Relaxed point defects in CdZn3O4 (P3m1)

Each is one defect in a periodic cell, named by the atoms that it adds and removes. Nearby atoms may have rearranged, and its site needn't be the most stable one. Unless it was free, the lattice is the bulk crystal's, which may come from another functional.

Li in place of one Zn atom (Cd9LiO36Zn26, charge +1), loosely relaxed in r2SCAN:
72
Lattice="9.8957 0 0 4.9478 8.5699 0 0 0 10.8771" pbc="T T T"
Cd 3.246 5.529 0.025
Cd 6.669 5.527 0.019
Cd 9.91 5.669 0.018
Cd 4.955 8.413 0.141
Cd 8.334 8.524 0.073
Cd 11.474 8.528 0.073
O 8.259 2.847 2.058
O 11.524 2.848 2.061
O 4.942 2.872 2.189
O 3.297 5.7 2.223
O 6.591 5.698 2.218
O 9.892 5.724 2.215
O 3.303 0.003 2.257
O 6.581 0.005 2.258
O 9.89 0.009 2.322
Zn 3.282 1.928 2.779
Zn 6.6 1.93 2.778
Zn 9.89 1.978 2.782
Zn 8.246 4.74 2.779
Zn 11.537 4.741 2.78
Zn 4.944 4.76 2.844
Zn 6.639 7.575 2.817
Zn 13.14 7.578 2.818
Zn 9.891 7.612 2.874
O 3.299 1.941 4.739
O 6.597 1.943 4.739
O 8.234 4.823 4.741
O 11.559 4.823 4.742
O 9.895 1.993 4.772
O 4.95 4.813 4.811
O 6.589 7.666 4.808
O 9.898 7.661 4.827
O 13.204 7.667 4.808
Zn 9.897 0.078 5.003
Zn 3.301 0.057 5.404
Zn 6.599 0.058 5.404
Zn 1.696 2.934 5.383
Zn 4.948 2.89 5.378
Zn 8.202 2.934 5.384
Zn 9.898 5.738 5.379
Zn 6.602 5.754 5.434
Zn 13.194 5.753 5.432
O 4.943 2.907 7.339
O 1.727 2.973 7.303
O 8.161 2.975 7.304
O 9.897 5.759 7.341
O 3.276 0.042 7.367
O 6.618 0.044 7.368
O 6.579 5.85 7.403
O 13.212 5.852 7.402
Li 9.893 2.251 7.64
Zn 3.278 1.968 7.925
Zn 6.608 1.97 7.925
Zn 4.948 4.81 7.941
Zn 8.237 4.819 7.932
Zn 11.557 4.818 7.931
Zn 9.895 7.664 7.926
O 9.891 0.319 8.132
Zn 6.671 7.686 8.157
Zn 13.117 7.686 8.156
O 9.902 1.33 9.299
O 3.299 1.822 9.876
O 6.593 1.829 9.878
O 8.334 4.592 9.884
O 11.479 4.591 9.882
O 4.954 4.73 9.883
O 9.903 7.545 9.864
O 6.652 7.515 10.091
O 13.149 7.515 10.09
Cd 1.544 2.64 10.702
Cd 8.358 2.638 10.696
Cd 4.945 2.814 10.858

Li in place of one Zn atom (Cd19LiO76Zn56, charge -1), relaxed in r2SCAN:
152
Lattice="-3.2986 -5.7133 10.8771 -8.2464 -2.8566 -10.8771 1.6493 -14.2832 0" pbc="T T T"
Cd -6.595 -17.116 -10.823
O -6.596 -17.17 -8.663
O -6.599 -11.411 -8.661
O -8.249 -8.562 -8.659
O -6.592 -5.716 -8.658
Zn -4.958 -12.41 -8.064
Zn -6.599 -9.52 -8.057
Zn -8.249 -6.653 -8.059
Zn -6.623 -3.784 -8.06
Li -6.597 -15.23 -8.044
O -6.599 -15.232 -6.101
O -3.291 -15.235 -6.09
O -8.25 -12.369 -6.09
O -4.946 -12.368 -6.092
O -6.597 -9.515 -6.09
O -8.248 -6.666 -6.095
O -4.948 -6.666 -6.09
O -6.594 -3.814 -6.089
Zn -6.602 -17.097 -5.531
Zn -8.214 -14.302 -5.528
Zn -4.984 -14.302 -5.529
Zn -6.598 -11.43 -5.494
Zn -3.304 -11.429 -5.491
Zn -8.249 -8.567 -5.488
Zn -4.949 -8.568 -5.482
Zn -6.602 -5.707 -5.488
Zn -4.955 -2.853 -5.495
O -8.249 -20.001 -3.538
O -6.6 -17.148 -3.543
O -8.254 -14.282 -3.538
O -4.942 -14.281 -3.539
O -1.643 -14.282 -3.527
O -9.899 -11.426 -3.525
O -6.598 -11.423 -3.525
O -3.295 -11.426 -3.526
O -8.249 -8.569 -3.526
O -4.949 -8.57 -3.519
O -6.598 -5.717 -3.524
O -3.298 -5.714 -3.518
O -4.946 -2.858 -3.526
Zn -6.598 -15.239 -2.954
Zn -8.242 -18.097 -2.933
Zn -4.957 -18.088 -2.934
Zn -3.299 -15.23 -2.934
Zn -8.248 -12.387 -2.929
Zn -4.948 -12.386 -2.934
Zn -1.645 -12.379 -2.919
Zn -9.9 -9.521 -2.92
Zn -6.603 -9.521 -2.918
Zn -3.3 -9.527 -2.917
Zn -8.254 -6.662 -2.917
Zn -4.951 -6.663 -2.917
Zn -1.649 -6.671 -2.914
Zn -3.301 -3.807 -2.916
O -8.248 -18.113 -0.992
O -4.947 -18.089 -0.987
O -9.896 -15.25 -0.986
O -6.597 -15.243 -1.001
O -3.287 -15.226 -0.987
O -8.253 -12.379 -0.982
O -4.944 -12.376 -0.986
O -1.633 -12.37 -0.982
O -9.909 -9.514 -0.983
O -6.609 -9.515 -0.974
O -3.304 -9.523 -0.974
O 0.001 -9.544 -0.98
O -8.264 -6.659 -0.981
O -4.956 -6.659 -0.974
O -1.651 -6.679 -0.971
O -3.291 -3.805 -0.974
O -1.633 -0.943 -0.981
Cd -9.892 -17.158 0.009
Cd -6.609 -17.148 0.002
Cd -3.301 -17.133 0.003
Cd -8.245 -14.29 -0.002
Cd -4.952 -14.288 -0.004
Cd -1.637 -14.276 0.012
Cd -9.899 -11.415 0.014
Cd -6.597 -11.428 0.004
Cd -3.288 -11.433 0.014
Cd -8.264 -8.561 0.018
Cd -4.953 -8.568 0.014
Cd -1.641 -8.59 0.02
Cd -6.616 -5.71 0.012
Cd -3.299 -5.713 0.013
Cd 0.004 -5.723 0.011
Cd -1.641 -2.843 0.016
Cd -8.272 -20.008 0.052
Cd 0.024 -11.444 0.057
O -8.224 -19.979 2.214
O -6.601 -17.128 2.21
O -3.308 -17.139 2.211
O -8.248 -14.277 2.209
O -4.954 -14.282 2.207
O -1.66 -14.284 2.217
O -6.598 -11.426 2.214
O -3.31 -11.43 2.22
O -0.03 -11.407 2.217
O -8.238 -8.572 2.223
O -4.945 -8.574 2.22
O -1.654 -8.558 2.224
O -6.592 -5.716 2.217
O -3.305 -5.712 2.219
O -1.66 -2.859 2.22
Zn -6.633 -20.934 2.816
Zn -4.961 -18.095 2.811
Zn -6.602 -15.235 2.817
Zn -3.299 -15.231 2.815
Zn 0.024 -15.208 2.811
Zn -8.249 -12.374 2.821
Zn -4.951 -12.38 2.82
Zn -1.618 -12.366 2.817
Zn 0.007 -9.551 2.815
Zn -6.602 -9.52 2.824
Zn -3.292 -9.53 2.822
Zn -4.956 -6.67 2.82
Zn -1.652 -6.662 2.819
Zn -3.306 -3.804 2.816
O -4.951 -18.09 4.776
O -1.654 -18.091 4.779
O -6.599 -15.231 4.784
O -3.303 -15.233 4.779
O -0.009 -15.238 4.781
O -4.953 -12.379 4.787
O -1.661 -12.377 4.788
O -6.595 -9.524 4.79
O -3.303 -9.519 4.788
O -4.95 -6.665 4.784
O -1.651 -6.662 4.784
Zn -4.954 -19.994 5.386
Zn -3.303 -17.137 5.379
Zn -4.947 -14.284 5.391
Zn -1.646 -14.279 5.382
Zn -6.6 -11.426 5.394
Zn -3.296 -11.427 5.389
Zn -4.95 -8.566 5.394
Zn -1.645 -8.571 5.387
Zn -3.302 -5.712 5.381
Zn -1.65 -2.848 5.38
O -3.301 -17.141 7.338
O -1.654 -14.288 7.348
O -3.299 -5.717 7.339
O -4.949 -14.286 7.354
O -3.305 -11.428 7.355
O -4.948 -8.571 7.357
Zn -1.652 -18.095 7.945
Zn -1.646 -12.382 7.944
Zn -3.297 -15.244 7.96
Zn -3.298 -9.524 7.959
Zn -4.943 -6.663 7.96
O -1.65 -18.095 9.873
O -3.298 -9.528 9.902
